Relaxed structures: Pnma Co2Si(100) on C2/m As2Te3(201)

4 cells of Co2Si(100) on 2 of As2Te3(201), with [01-1] along [010]; the film is strained by +4.5% and −2.9% in the plane and −0.1% along its normal. The learned potential PET-MAD placed the film on the substrate, for up to three pairs of terminations. DFT then relaxed up to 6 Å on each side of the interface, with the rest of the substrate held and the rest of the film rigid, and the same atoms of each slab alone.

The interface (32 As, 80 Co, 40 Si and 48 Te atoms), relaxed in r2SCAN+rVV10:
200
Lattice="-8.0433 0 0 -2.0108 -12.8839 0 0 0 48" pbc="T T F"
Te -6.025 -12.171 7.143
Te -2.004 -12.171 7.143
Te -8.037 -8.785 7.701
Te -4.016 -8.785 7.701
Te -6.038 -5.152 8.401
Te -2.016 -5.152 8.401
As -8.032 -1.547 8.446
As -4.01 -1.547 8.446
As -8.045 -11.185 8.986
As -4.023 -11.185 8.986
As -6.035 -8.048 9.582
As -2.014 -8.048 9.582
As -8.04 -4.759 10.183
As -4.018 -4.759 10.183
Te -6.021 -1.137 10.189
Te -2 -1.137 10.189
Te -6.026 -10.426 10.877
Te -2.005 -10.426 10.877
Te -8.038 -7.056 11.47
Te -4.016 -7.056 11.47
Te -6.033 -3.829 12.79
Te -2.011 -3.829 12.79
Te -8.043 -0.462 13.433
Te -4.022 -0.462 13.433
As -6.032 -6.161 14.029
As -2.011 -6.161 14.029
Te -8.043 -9.829 14.174
Te -4.022 -9.829 14.174
As -8.043 -2.903 14.711
As -4.022 -2.903 14.711
As -8.043 -12.614 15.283
As -4.022 -12.614 15.283
Te -8.043 -5.688 15.819
Te -4.022 -5.688 15.819
As -6.033 -9.356 15.965
As -2.011 -9.356 15.965
Te -6.033 -2.171 16.561
Te -2.011 -2.171 16.561
Te -6.032 -11.688 17.203
Te -2.011 -11.688 17.203
Te -8.043 -8.456 18.471
Te -4.022 -8.456 18.471
Te -6.032 -5.089 19.114
Te -2.011 -5.089 19.114
As -8.043 -10.788 19.709
As -4.022 -10.788 19.709
Te -8.043 -1.572 19.855
Te -4.022 -1.572 19.855
As -6.032 -7.53 20.392
As -2.011 -7.53 20.392
As -8.043 -4.357 20.963
As -4.022 -4.357 20.963
Te -6.032 -10.315 21.5
Te -2.011 -10.315 21.5
As -6.032 -1.099 21.646
As -2.011 -1.099 21.646
Te -8.043 -6.798 22.241
Te -4.022 -6.798 22.241
Te -6.032 -3.431 22.884
Te -2.011 -3.431 22.884
Te -3.882 -10.005 24.525
Te -7.983 -9.904 24.674
Te -7.939 -0.796 24.677
Te -3.956 -0.775 24.753
Te -6.659 -5.986 25.498
As -3.903 -12.303 25.895
As -2.043 -8.822 25.908
Te -2.933 -5.687 25.86
As -7.968 -12.383 25.971
As -6.189 -8.488 26.117
As -8.717 -4.513 26.308
As -3.937 -3.898 27.6
Te -6.013 -11.2 28.535
Te -2.091 -11.236 28.646
Te -7.645 -8.053 28.573
Te -2.296 -1.396 28.56
Te -3.609 -7.985 28.688
Te -6.575 -1.666 28.655
As -0.845 -4.756 28.796
As -5.525 -5.074 28.991
Co -2.75 -3.705 29.604
Co -1.566 -6.897 29.731
Co -4.539 -0.611 29.721
Co -8.094 -10.253 29.757
Co -3.919 -10.132 29.994
Co -5.562 -7.083 29.961
Co -7.054 -3.776 29.986
Co -0.332 -0.472 29.993
Si -8.171 -12.287 30.887
Si -1.653 -9.023 30.904
Si -3.134 -5.768 30.92
Si -4.575 -2.613 30.884
Co -6.062 -11.258 30.963
Co -7.617 -8.011 31.016
Co -2.524 -1.534 30.968
Co -1.023 -4.803 31.063
Si -4.117 -12.254 31.248
Si -5.707 -9.096 31.326
Si -7.173 -5.855 31.346
Co -5.067 -4.778 31.335
Si -0.651 -2.608 31.318
Co -2.037 -11.204 31.429
Co -3.581 -7.971 31.403
Co -6.541 -1.595 31.377
Co -2.9 -3.699 32.127
Co -4.401 -0.498 32.144
Co -7.915 -10.165 32.166
Co -1.425 -6.944 32.168
Co -4.229 -10.345 32.49
Co -5.743 -7.133 32.499
Co -7.229 -3.882 32.5
Co -0.693 -0.66 32.49
Co -8.567 -12.471 33.142
Co -3.573 -6.022 33.15
Co -5.048 -2.817 33.134
Co -2.047 -9.249 33.153
Si -6.426 -11.417 33.307
Si -7.961 -8.199 33.322
Si -1.447 -4.981 33.335
Si -2.914 -1.747 33.307
Si -2.412 -11.412 33.72
Si -3.93 -8.188 33.711
Si -5.452 -4.972 33.705
Si -6.934 -1.75 33.694
Co -4.518 -12.463 33.867
Co -6.039 -9.245 33.87
Co -7.554 -6.016 33.862
Co -1.005 -2.798 33.861
Co -8.299 -10.363 34.505
Co -1.77 -7.139 34.503
Co -3.274 -3.914 34.495
Co -4.773 -0.696 34.493
Co -3.872 -10.136 34.902
Co -5.385 -6.915 34.903
Co -6.887 -3.689 34.905
Co -0.345 -0.477 34.903
Co -6.119 -11.245 35.541
Co -7.628 -8.024 35.541
Co -1.092 -4.803 35.541
Co -2.6 -1.582 35.541
Si -8.261 -12.316 35.658
Si -1.726 -9.095 35.658
Si -3.234 -5.874 35.658
Si -4.742 -2.653 35.658
Si -4.236 -12.309 36.148
Si -5.744 -9.088 36.148
Si -7.252 -5.867 36.148
Si -0.717 -2.646 36.148
Co -2.095 -11.25 36.276
Co -3.603 -8.029 36.276
Co -5.111 -4.808 36.276
Co -6.619 -1.587 36.276
Co -7.933 -10.156 36.891
Co -1.398 -6.935 36.891
Co -2.906 -3.714 36.891
Co -4.415 -0.493 36.891
Co -4.247 -10.342 37.296
Co -5.755 -7.121 37.296
Co -7.263 -3.9 37.296
Co -0.728 -0.679 37.296
Co -8.579 -12.474 37.936
Co -2.044 -9.253 37.936
Co -3.552 -6.032 37.936
Co -5.06 -2.811 37.936
Si -6.446 -11.414 37.995
Si -7.954 -8.193 37.995
Si -1.419 -4.972 37.995
Si -2.927 -1.751 37.995
Co -4.561 -12.474 38.589
Si -2.39 -11.398 38.56
Co -6.069 -9.253 38.589
Si -3.898 -8.177 38.56
Co -7.577 -6.032 38.589
Si -5.407 -4.956 38.56
Co -1.042 -2.811 38.589
Si -6.915 -1.735 38.56
Co -8.242 -10.327 39.316
Co -1.707 -7.106 39.316
Co -3.215 -3.885 39.316
Co -4.723 -0.664 39.316
Co -3.978 -10.191 39.695
Co -5.486 -6.97 39.695
Co -6.994 -3.749 39.695
Co -0.459 -0.528 39.695
Co -6.109 -11.237 40.212
Co -7.617 -8.016 40.212
Co -1.082 -4.795 40.212
Co -2.59 -1.574 40.212
Si -8.293 -12.328 40.326
Si -1.757 -9.106 40.326
Si -3.266 -5.885 40.326
Si -4.774 -2.664 40.326
Si -4.164 -12.267 40.81
Si -5.672 -9.046 40.81
Si -7.18 -5.825 40.81
Si -0.645 -2.604 40.81
Co -2.124 -11.259 40.877
Co -3.632 -8.038 40.877
Co -5.14 -4.818 40.877
Co -6.648 -1.597 40.877

The strained slab of Pnma Co2Si(100) alone (80 Co and 40 Si atoms), relaxed in r2SCAN+rVV10:
120
Lattice="-8.0433 0 0 -2.0108 -12.8839 0 0 0 24" pbc="T T F"
Co -7.949 -10.187 6.517
Co -1.414 -6.966 6.517
Co -2.922 -3.745 6.517
Co -4.429 -0.524 6.517
Co -3.781 -10.107 6.793
Co -5.288 -6.887 6.793
Co -6.796 -3.665 6.793
Co -0.261 -0.446 6.793
Si -8.232 -12.298 7.352
Si -1.697 -9.078 7.352
Si -3.205 -5.856 7.352
Si -4.713 -2.635 7.352
Si -4.105 -12.25 7.556
Co -6.08 -11.233 7.625
Si -5.614 -9.029 7.559
Co -7.588 -8.011 7.625
Si -7.121 -5.808 7.558
Co -1.053 -4.791 7.625
Si -0.587 -2.587 7.559
Co -2.561 -1.569 7.625
Co -2.021 -11.208 8.087
Co -3.53 -7.987 8.088
Co -5.038 -4.766 8.087
Co -6.545 -1.545 8.088
Co -7.911 -10.138 8.768
Co -1.376 -6.918 8.768
Co -2.884 -3.696 8.768
Co -4.393 -0.476 8.768
Co -4.22 -10.326 9.081
Co -5.729 -7.104 9.082
Co -7.237 -3.884 9.082
Co -0.702 -0.662 9.081
Co -8.531 -12.449 9.733
Co -1.996 -9.229 9.733
Co -3.504 -6.007 9.734
Co -5.012 -2.787 9.734
Si -6.394 -11.383 9.904
Si -7.902 -8.162 9.904
Si -1.367 -4.941 9.904
Si -2.875 -1.72 9.904
Si -2.389 -11.394 10.323
Si -3.897 -8.172 10.323
Si -5.405 -4.952 10.323
Si -6.913 -1.73 10.323
Co -4.495 -12.439 10.476
Co -6.003 -9.218 10.476
Co -7.511 -5.997 10.476
Co -0.976 -2.776 10.476
Co -8.265 -10.342 11.104
Co -1.73 -7.121 11.104
Co -3.238 -3.9 11.104
Co -4.746 -0.679 11.104
Co -3.844 -10.118 11.5
Co -5.352 -6.898 11.5
Co -6.861 -3.676 11.5
Co -0.325 -0.456 11.5
Co -6.088 -11.225 12.137
Co -7.596 -8.004 12.137
Co -1.06 -4.783 12.137
Co -2.569 -1.562 12.137
Si -8.229 -12.296 12.254
Si -1.694 -9.075 12.254
Si -3.202 -5.854 12.254
Si -4.71 -2.633 12.254
Si -4.204 -12.289 12.744
Si -5.712 -9.068 12.744
Si -7.22 -5.847 12.744
Si -0.685 -2.626 12.744
Co -2.063 -11.23 12.872
Co -3.571 -8.009 12.872
Co -5.079 -4.788 12.872
Co -6.588 -1.567 12.872
Co -7.902 -10.136 13.487
Co -1.366 -6.915 13.487
Co -2.874 -3.694 13.487
Co -4.383 -0.473 13.487
Co -4.215 -10.322 13.892
Co -5.723 -7.101 13.892
Co -7.231 -3.88 13.892
Co -0.696 -0.659 13.892
Co -8.547 -12.454 14.532
Co -2.012 -9.233 14.532
Co -3.52 -6.012 14.532
Co -5.028 -2.791 14.532
Si -6.414 -11.394 14.591
Si -7.922 -8.173 14.591
Si -1.387 -4.952 14.591
Si -2.895 -1.731 14.591
Co -4.529 -12.454 15.185
Si -2.358 -11.378 15.156
Co -6.037 -9.233 15.185
Si -3.867 -8.157 15.156
Co -7.545 -6.012 15.185
Si -5.375 -4.936 15.156
Co -1.01 -2.791 15.185
Si -6.883 -1.715 15.156
Co -8.21 -10.307 15.912
Co -1.675 -7.086 15.912
Co -3.183 -3.865 15.912
Co -4.691 -0.644 15.912
Co -3.946 -10.171 16.291
Co -5.454 -6.95 16.291
Co -6.962 -3.729 16.291
Co -0.427 -0.508 16.291
Co -6.077 -11.217 16.807
Co -7.585 -7.996 16.807
Co -1.05 -4.775 16.807
Co -2.558 -1.554 16.807
Si -8.261 -12.308 16.922
Si -1.726 -9.087 16.922
Si -3.234 -5.866 16.922
Si -4.742 -2.645 16.922
Si -4.132 -12.247 17.406
Si -5.64 -9.026 17.406
Si -7.149 -5.805 17.406
Si -0.613 -2.584 17.406
Co -2.092 -11.24 17.473
Co -3.6 -8.019 17.473
Co -5.108 -4.798 17.473
Co -6.617 -1.577 17.473

The interface (32 As, 80 Co, 40 Si and 48 Te atoms), relaxed in r2SCAN+rVV10:
200
Lattice="-8.0433 0 0 -2.0108 -12.8839 0 0 0 48" pbc="T T F"
Te -6.025 -12.171 7.082
Te -2.004 -12.171 7.082
Te -8.037 -8.785 7.64
Te -4.016 -8.785 7.64
Te -6.038 -5.152 8.34
Te -2.016 -5.152 8.34
As -8.032 -1.547 8.385
As -4.01 -1.547 8.385
As -8.045 -11.185 8.925
As -4.023 -11.185 8.925
As -6.035 -8.048 9.521
As -2.014 -8.048 9.521
As -8.04 -4.759 10.122
As -4.018 -4.759 10.122
Te -6.021 -1.137 10.128
Te -2 -1.137 10.128
Te -6.026 -10.426 10.816
Te -2.005 -10.426 10.816
Te -8.038 -7.056 11.409
Te -4.016 -7.056 11.409
Te -6.033 -3.829 12.729
Te -2.011 -3.829 12.729
Te -8.043 -0.462 13.372
Te -4.022 -0.462 13.372
As -6.032 -6.161 13.968
As -2.011 -6.161 13.968
Te -8.043 -9.829 14.113
Te -4.022 -9.829 14.113
As -8.043 -2.903 14.65
As -4.022 -2.903 14.65
As -8.043 -12.614 15.221
As -4.022 -12.614 15.221
Te -8.043 -5.688 15.758
Te -4.022 -5.688 15.758
As -6.033 -9.356 15.904
As -2.011 -9.356 15.904
Te -6.033 -2.171 16.499
Te -2.011 -2.171 16.499
Te -6.032 -11.688 17.142
Te -2.011 -11.688 17.142
Te -8.043 -8.456 18.41
Te -4.022 -8.456 18.41
Te -6.032 -5.089 19.053
Te -2.011 -5.089 19.053
As -8.043 -10.788 19.648
As -4.022 -10.788 19.648
Te -8.043 -1.572 19.794
Te -4.022 -1.572 19.794
As -6.032 -7.53 20.331
As -2.011 -7.53 20.331
As -8.043 -4.357 20.902
As -4.022 -4.357 20.902
Te -6.032 -10.315 21.439
Te -2.011 -10.315 21.439
As -6.032 -1.099 21.585
As -2.011 -1.099 21.585
Te -8.043 -6.798 22.18
Te -4.022 -6.798 22.18
Te -6.032 -3.431 22.823
Te -2.011 -3.431 22.823
Te -3.977 -9.955 24.335
Te -8.053 -0.621 24.422
Te -4.069 -0.606 24.417
Te -7.937 -9.905 24.516
As -5.871 -8.708 25.593
As -3.962 -12.271 25.653
Te -6.298 -5.421 25.84
Te -2.557 -5.287 26.117
As -8.113 -12.201 26.152
As -4.168 -2.62 26.196
As -1.672 -8.809 26.355
As -7.912 -3.53 26.579
Te -2.063 -11.099 27.805
Te -6.257 -1.678 27.829
Te -6.074 -11.243 27.979
Te -7.708 -8.062 28.022
Te -2.396 -1.607 27.969
Te -3.959 -8.017 28.147
As -4.56 -5.394 28.059
As -1.08 -4.802 28.342
Co -7.217 -9.852 29.645
Co -3.634 -0.188 29.597
Co -8.673 -6.558 29.662
Co -2.159 -3.359 29.671
Co -9.592 -10.982 30.224
Co -4.557 -4.575 30.158
Co -6.058 -1.384 30.227
Si -3.653 -12.063 30.439
Si -5.181 -8.856 30.431
Co -2.992 -7.801 30.39
Si -6.65 -5.611 30.428
Si -8.17 -2.388 30.453
Si -7.677 -12.07 30.608
Si -9.106 -8.819 30.637
Si -2.652 -5.605 30.718
Si -4.128 -2.389 30.664
Co -5.591 -11.037 31.068
Co -7.067 -7.794 31.098
Co -8.579 -4.562 31.096
Co -2.047 -1.343 31.115
Co -3.454 -9.983 31.586
Co -4.923 -6.726 31.582
Co -6.415 -3.532 31.564
Co -7.924 -0.284 31.55
Co -7.779 -10.147 31.974
Co -1.212 -6.91 31.988
Co -2.744 -3.685 31.987
Co -4.267 -0.46 31.954
Co -4.025 -12.251 32.695
Si -1.859 -11.176 32.681
Co -5.539 -9.038 32.693
Si -3.378 -7.969 32.717
Co -7.033 -5.809 32.689
Si -4.862 -4.731 32.679
Co -0.498 -2.581 32.696
Si -6.386 -1.52 32.682
Si -5.934 -11.204 33.265
Si -7.44 -7.982 33.28
Co -3.014 -5.807 33.348
Si -0.896 -4.753 33.28
Co -4.525 -2.583 33.345
Si -2.41 -1.536 33.286
Co -8.048 -12.252 33.353
Co -1.51 -9.032 33.358
Co -3.726 -10.129 33.963
Co -5.233 -6.909 33.963
Co -6.736 -3.687 33.96
Co -0.203 -0.461 33.956
Co -7.402 -9.939 34.403
Co -8.912 -6.712 34.407
Co -2.377 -3.495 34.406
Co -3.89 -0.274 34.397
Co -9.631 -11.04 34.995
Co -3.093 -7.817 35.001
Co -4.603 -4.599 34.994
Co -6.112 -1.377 34.993
Si -3.718 -12.099 35.123
Si -5.226 -8.878 35.123
Si -6.734 -5.657 35.123
Si -8.242 -2.437 35.123
Si -7.741 -12.1 35.629
Si -9.249 -8.879 35.629
Si -2.714 -5.658 35.629
Si -4.222 -2.437 35.629
Co -5.598 -11.028 35.743
Co -7.106 -7.807 35.743
Co -8.614 -4.586 35.743
Co -2.079 -1.365 35.743
Co -3.392 -9.94 36.34
Co -4.9 -6.719 36.34
Co -6.408 -3.498 36.34
Co -7.916 -0.277 36.34
Co -7.737 -10.121 36.777
Co -1.202 -6.9 36.777
Co -2.71 -3.679 36.777
Co -4.218 -0.458 36.777
Co -4.026 -12.253 37.408
Si -1.889 -11.19 37.441
Co -5.534 -9.032 37.408
Si -3.397 -7.969 37.441
Co -7.042 -5.811 37.408
Si -4.905 -4.748 37.441
Co -0.507 -2.59 37.408
Si -6.413 -1.527 37.441
Si -5.923 -11.201 38.014
Si -7.431 -7.98 38.014
Si -0.896 -4.759 38.014
Si -2.405 -1.538 38.014
Co -8.065 -12.261 38.064
Co -1.529 -9.04 38.064
Co -3.037 -5.819 38.064
Co -4.546 -2.598 38.064
Co -3.743 -10.132 38.717
Co -5.251 -6.911 38.717
Co -6.759 -3.691 38.717
Co -0.224 -0.469 38.717
Co -7.491 -9.984 39.204
Co -8.999 -6.763 39.204
Co -2.464 -3.542 39.204
Co -3.972 -0.321 39.204
Co -9.624 -11.036 39.675
Co -3.089 -7.815 39.675
Co -4.597 -4.594 39.675
Co -6.106 -1.373 39.675
Si -3.657 -12.066 40.052
Si -5.165 -8.845 40.052
Si -6.673 -5.624 40.052
Si -8.181 -2.403 40.052
Co -5.608 -11.035 40.319
Co -7.116 -7.814 40.319
Co -8.624 -4.593 40.319
Co -2.089 -1.372 40.319
Si -7.724 -12.09 40.372
Si -9.232 -8.869 40.372
Si -2.697 -5.648 40.372
Si -4.205 -2.427 40.372
Co -3.298 -9.906 40.941
Co -4.806 -6.685 40.941
Co -6.314 -3.464 40.941
Co -7.822 -0.243 40.941

The strained slab of Pnma Co2Si(100) alone (80 Co and 40 Si atoms), relaxed in r2SCAN+rVV10:
120
Lattice="-8.0433 0 0 -2.0108 -12.8839 0 0 0 25.6" pbc="T T F"
Co -7.339 -9.673 7.197
Co -8.663 -6.855 7.19
Co -2.312 -3.231 7.197
Co -3.636 -0.413 7.19
Si -7.384 -11.919 7.742
Si -2.357 -5.477 7.742
Si -3.648 -12.098 7.791
Si -5.178 -8.825 7.793
Si -6.665 -5.656 7.791
Si -8.195 -2.383 7.793
Co -9.484 -11.238 7.914
Co -3.137 -7.572 7.908
Co -4.457 -4.796 7.914
Co -6.154 -1.13 7.908
Si -9.362 -8.937 8.06
Si -4.335 -2.494 8.06
Co -5.512 -10.995 8.451
Co -8.528 -4.553 8.451
Co -7.119 -7.819 8.591
Co -2.091 -1.377 8.591
Co -3.369 -9.932 8.909
Co -6.385 -3.49 8.909
Co -5.074 -6.823 9.033
Co -8.09 -0.381 9.033
Co -7.725 -10.137 9.419
Co -1.208 -6.872 9.418
Co -2.698 -3.695 9.419
Co -4.225 -0.43 9.418
Co -4.03 -12.227 10.106
Co -5.518 -9.056 10.103
Si -3.376 -7.958 10.148
Co -7.046 -5.785 10.106
Co -0.49 -2.614 10.103
Si -6.392 -1.516 10.148
Si -1.868 -11.191 10.15
Si -4.884 -4.749 10.15
Si -5.948 -11.211 10.662
Co -1.472 -9.013 10.742
Si -0.921 -4.769 10.662
Co -4.488 -2.571 10.742
Co -8.046 -12.254 10.792
Si -7.397 -7.961 10.772
Co -3.019 -5.812 10.792
Si -2.37 -1.519 10.772
Co -3.703 -10.118 11.361
Co -5.237 -6.913 11.386
Co -6.719 -3.676 11.361
Co -0.21 -0.471 11.386
Co -7.384 -9.939 11.837
Co -8.903 -6.699 11.837
Co -2.357 -3.498 11.837
Co -3.876 -0.257 11.837
Co -9.62 -11.03 12.425
Co -3.08 -7.82 12.424
Co -4.593 -4.588 12.425
Co -6.097 -1.378 12.424
Si -3.707 -12.095 12.551
Si -5.215 -8.874 12.551
Si -6.723 -5.653 12.551
Si -8.231 -2.432 12.551
Si -7.73 -12.096 13.057
Si -9.238 -8.875 13.057
Si -2.703 -5.654 13.057
Si -4.211 -2.433 13.057
Co -5.587 -11.024 13.171
Co -7.095 -7.803 13.171
Co -8.603 -4.582 13.171
Co -2.068 -1.361 13.171
Co -3.381 -9.935 13.768
Co -4.889 -6.715 13.768
Co -6.397 -3.493 13.768
Co -7.905 -0.273 13.768
Co -7.726 -10.117 14.205
Co -1.19 -6.896 14.205
Co -2.699 -3.675 14.205
Co -4.207 -0.454 14.205
Co -4.015 -12.249 14.836
Co -5.523 -9.028 14.836
Co -7.031 -5.807 14.836
Co -0.496 -2.586 14.836
Si -1.877 -11.186 14.87
Si -3.386 -7.965 14.87
Si -4.894 -4.744 14.87
Si -6.402 -1.523 14.87
Si -5.912 -11.197 15.442
Si -7.42 -7.976 15.442
Si -0.885 -4.755 15.442
Si -2.393 -1.534 15.442
Co -8.054 -12.257 15.493
Co -1.518 -9.036 15.493
Co -3.026 -5.815 15.493
Co -4.535 -2.594 15.493
Co -3.732 -10.128 16.145
Co -5.24 -6.907 16.145
Co -6.748 -3.686 16.145
Co -0.213 -0.465 16.145
Co -7.48 -9.98 16.632
Co -8.988 -6.759 16.632
Co -2.453 -3.538 16.632
Co -3.961 -0.317 16.632
Co -9.613 -11.032 17.103
Co -3.078 -7.811 17.103
Co -4.586 -4.59 17.103
Co -6.094 -1.369 17.103
Si -3.646 -12.061 17.48
Si -5.154 -8.84 17.48
Si -6.662 -5.62 17.48
Si -8.17 -2.398 17.48
Co -5.597 -11.031 17.747
Co -7.105 -7.81 17.747
Co -8.613 -4.589 17.747
Co -2.078 -1.368 17.747
Si -7.713 -12.086 17.8
Si -9.222 -8.865 17.8
Si -2.686 -5.644 17.8
Si -4.194 -2.423 17.8
Co -3.287 -9.902 18.369
Co -4.795 -6.681 18.369
Co -6.303 -3.46 18.369
Co -7.811 -0.239 18.369
